Relaxed structures from a DFT study of a free-standing 0.49 nm diameter [110] nanowire of TiN (Fm-3m); 6 atoms per repeat

They can include metastable forms, forms that only their symmetry keeps from distorting, and reference structures, such as a clean host or a free molecule. Many lattices were held, and may come from another functional.

A wire (3 N and 3 Ti atoms), relaxed in PBEsol:
6
Lattice="2.9943 0 0 0 14.7 0 0 -7.35 12.7306" pbc="T F F"
N 1.497 3.716 4.739
Ti 1.497 5.208 5.731
Ti 0 2.849 5.781
N 1.497 2.155 6.946
N 0 4.534 6.973
Ti 1.497 3.588 8.022

A wire (3 N and 3 Ti atoms), relaxed in r2SCAN:
6
Lattice="2.9943 0 0 0 14.7 0 0 -7.35 12.7306" pbc="T F F"
N 1.497 3.715 4.736
Ti 1.497 5.228 5.718
Ti 0 2.839 5.773
N 1.497 2.151 6.945
N 0 4.537 6.975
Ti 1.497 3.58 8.045

A wire (3 N and 3 Ti atoms, net moment 1.9 μB), relaxed in r2SCAN:
6
Lattice="2.9943 0 0 0 14.7 0 0 -7.35 12.7306" pbc="T F F"
N 1.497 3.724 4.748
Ti 1.497 5.234 5.733
Ti 0 2.817 5.758
N 1.497 2.166 6.949
N 0 4.512 6.958
Ti 1.497 3.596 8.046
